Relaxed structures from a DFT study of one Li atom on free-standing monolayer 1H-MoSe2 with a vacancy of one Mo and all its six Se neighbours

They can include metastable forms and reference structures, such as a clean host or a free molecule. Learned potentials proposed many of the starting structures, and made any amorphous part.

A slab (LiMo26Se48, net moment 1 μB), relaxed in r2SCAN+rVV10:
75
Lattice="14.8664 8.5831 0 -14.8664 8.5831 0 0 0 17" pbc="T T F"
Se -1.57 4.764 6.815
Se 1.571 4.764 6.815
Se -9.981 7.632 6.822
Se 9.974 7.595 6.814
Se 3.285 13.444 6.821
Se -3.321 13.455 6.814
Se -2.892 1.693 6.897
Se 2.925 1.74 6.903
Se -4.857 4.687 6.873
Se 4.864 4.71 6.872
Se -8.21 4.762 6.854
Se 8.193 4.752 6.852
Se -6.604 7.617 6.868
Se 6.603 7.625 6.865
Se -3.283 7.667 6.865
Se 0 7.728 6.853
Se 3.278 7.669 6.868
Se -8.385 10.483 6.875
Se -4.984 10.525 6.868
Se 4.987 10.527 6.868
Se 8.398 10.479 6.873
Se -1.628 10.631 6.872
Se 1.615 10.636 6.875
Se -0.025 13.795 6.902
Mo -4.739 2.758 8.512
Mo 4.757 2.785 8.505
Mo -1.261 2.956 8.49
Mo 1.26 2.968 8.501
Mo -9.905 5.74 8.497
Mo -6.551 5.685 8.513
Mo -3.255 5.725 8.507
Mo 3.252 5.724 8.509
Mo 6.549 5.696 8.514
Mo 9.867 5.716 8.506
Mo 0.003 5.798 8.507
Mo 11.695 8.233 8.487
Mo -11.692 8.335 8.48
Mo -8.307 8.569 8.503
Mo -4.958 8.603 8.515
Mo 4.955 8.608 8.515
Mo 8.299 8.572 8.506
Mo -1.64 8.679 8.514
Mo 1.635 8.686 8.513
Mo -6.685 11.44 8.513
Mo 6.686 11.447 8.513
Mo -3.312 11.521 8.508
Mo 3.311 11.526 8.502
Mo -0.014 11.686 8.504
Mo -1.92 14.623 8.499
Mo 1.821 14.574 8.479
Li -0.148 0.094 9.731
Se -2.768 1.621 10.127
Se 2.861 1.69 10.113
Se -8.393 10.475 10.147
Se 1.617 10.648 10.147
Se -0.015 13.877 10.113
Se -4.85 4.689 10.154
Se -1.573 4.747 10.173
Se 4.857 4.705 10.152
Se -8.223 4.769 10.159
Se 1.571 4.752 10.186
Se 8.198 4.755 10.17
Se -10.01 7.629 10.164
Se -6.616 7.621 10.156
Se 6.61 7.628 10.16
Se 9.989 7.606 10.171
Se -3.282 7.66 10.16
Se 0 7.723 10.171
Se 3.277 7.665 10.159
Se -4.98 10.528 10.158
Se 4.977 10.535 10.156
Se 8.4 10.472 10.153
Se -1.627 10.641 10.152
Se -3.31 13.463 10.184
Se 3.273 13.471 10.164

A slab (LiMo26Se48, net moment 1 μB), relaxed in r2SCAN+rVV10:
75
Lattice="14.8664 8.5831 0 -14.8664 8.5831 0 0 0 17" pbc="T T F"
Se -1.56 4.746 6.825
Se 1.572 4.739 6.835
Se -9.98 7.58 6.831
Se 9.97 7.569 6.807
Se -3.33 13.436 6.812
Se 3.324 13.445 6.824
Se -2.888 1.685 6.914
Se 2.875 1.672 6.904
Se -8.182 4.728 6.862
Se -4.844 4.667 6.886
Se 4.843 4.665 6.879
Se 8.178 4.722 6.856
Se -6.599 7.593 6.878
Se 6.6 7.594 6.876
Se -3.27 7.651 6.88
Se 0.004 7.72 6.866
Se 3.276 7.655 6.878
Se -8.406 10.445 6.877
Se -4.989 10.504 6.878
Se 4.99 10.51 6.879
Se 8.41 10.451 6.884
Se -1.609 10.641 6.887
Se 1.619 10.64 6.887
Se -0.003 13.821 6.914
Mo -4.73 2.737 8.521
Mo 4.741 2.737 8.519
Mo -1.271 2.945 8.511
Mo 1.268 2.924 8.51
Mo -9.858 5.698 8.517
Mo -6.537 5.661 8.526
Mo -3.24 5.701 8.519
Mo 3.249 5.708 8.518
Mo 6.535 5.656 8.52
Mo 9.855 5.692 8.508
Mo 0.005 5.782 8.519
Mo -11.709 8.214 8.504
Mo 11.68 8.192 8.495
Mo -8.299 8.544 8.516
Mo 8.307 8.538 8.51
Mo -4.953 8.583 8.524
Mo 4.957 8.587 8.524
Mo -1.63 8.678 8.526
Mo 1.636 8.678 8.527
Mo -6.704 11.415 8.52
Mo 6.701 11.417 8.524
Mo -3.315 11.509 8.512
Mo 3.316 11.511 8.518
Mo 0.006 11.705 8.523
Mo -1.92 14.594 8.5
Mo 1.911 14.608 8.507
Li -0.128 17.039 9.843
Se -2.778 1.611 10.126
Se 2.802 1.624 10.135
Se -0.004 13.955 10.137
Se -8.188 4.73 10.182
Se -4.837 4.666 10.165
Se -1.563 4.735 10.193
Se 1.574 4.727 10.186
Se 4.84 4.665 10.163
Se 8.187 4.727 10.176
Se -9.992 7.584 10.184
Se -6.605 7.598 10.168
Se -3.272 7.647 10.167
Se 3.279 7.649 10.169
Se 6.611 7.596 10.161
Se 9.986 7.573 10.186
Se 0.003 7.715 10.183
Se -8.407 10.44 10.165
Se 8.413 10.438 10.159
Se -4.984 10.512 10.16
Se 4.987 10.513 10.166
Se -1.618 10.65 10.16
Se 1.624 10.647 10.165
Se -3.319 13.446 10.185
Se 3.313 13.452 10.19

A slab (LiMo26Se48, net moment 3 μB), relaxed in r2SCAN+rVV10:
75
Lattice="14.8664 8.5831 0 -14.8664 8.5831 0 0 0 17" pbc="T T F"
Se -1.606 4.71 6.828
Se 1.605 4.71 6.828
Se -9.986 7.619 6.828
Se 9.984 7.619 6.828
Se -3.277 13.421 6.828
Se 3.275 13.421 6.829
Se -2.984 1.723 6.903
Se 2.983 1.723 6.903
Se -4.897 4.7 6.872
Se 4.895 4.7 6.872
Se -8.235 4.754 6.858
Se 8.233 4.754 6.858
Se -6.611 7.613 6.865
Se -3.289 7.636 6.865
Se 3.287 7.636 6.865
Se 6.609 7.613 6.865
Se -0.001 7.658 6.858
Se -8.349 10.474 6.872
Se -4.969 10.501 6.865
Se 4.968 10.501 6.865
Se 8.347 10.473 6.872
Se -1.623 10.576 6.872
Se 1.622 10.576 6.872
Se -0.001 13.721 6.903
Mo -4.803 2.773 8.502
Mo 4.801 2.773 8.502
Mo -1.352 2.885 8.49
Mo 1.35 2.885 8.49
Mo -9.92 5.727 8.503
Mo -6.574 5.69 8.513
Mo -3.264 5.696 8.506
Mo -0.001 5.714 8.503
Mo 3.262 5.696 8.507
Mo 6.572 5.69 8.513
Mo 9.918 5.727 8.503
Mo -11.693 8.311 8.49
Mo 11.691 8.311 8.49
Mo -8.303 8.562 8.506
Mo -4.956 8.583 8.517
Mo -1.642 8.629 8.513
Mo 1.64 8.629 8.513
Mo 4.954 8.584 8.517
Mo 8.301 8.562 8.506
Mo -6.653 11.431 8.513
Mo 6.652 11.431 8.513
Mo -3.302 11.492 8.506
Mo 3.3 11.492 8.506
Mo -0.001 11.621 8.501
Mo -1.824 14.554 8.49
Mo 1.822 14.554 8.49
Li 14.865 8.581 9.348
Se -2.928 1.69 10.109
Se 2.926 1.69 10.11
Se -4.888 4.693 10.149
Se 4.887 4.693 10.149
Se -8.359 10.47 10.149
Se 8.358 10.47 10.149
Se -1.621 10.587 10.149
Se 1.619 10.587 10.149
Se -0.001 13.786 10.11
Se -1.594 4.69 10.171
Se 1.592 4.69 10.172
Se -8.242 4.758 10.16
Se 8.24 4.758 10.16
Se -10.008 7.618 10.172
Se -6.62 7.615 10.162
Se -3.286 7.627 10.162
Se 3.284 7.627 10.162
Se 6.618 7.615 10.162
Se 10.007 7.618 10.172
Se -0.001 7.651 10.161
Se -4.963 10.508 10.162
Se 4.962 10.508 10.162
Se -3.266 13.441 10.171
Se 3.264 13.441 10.172
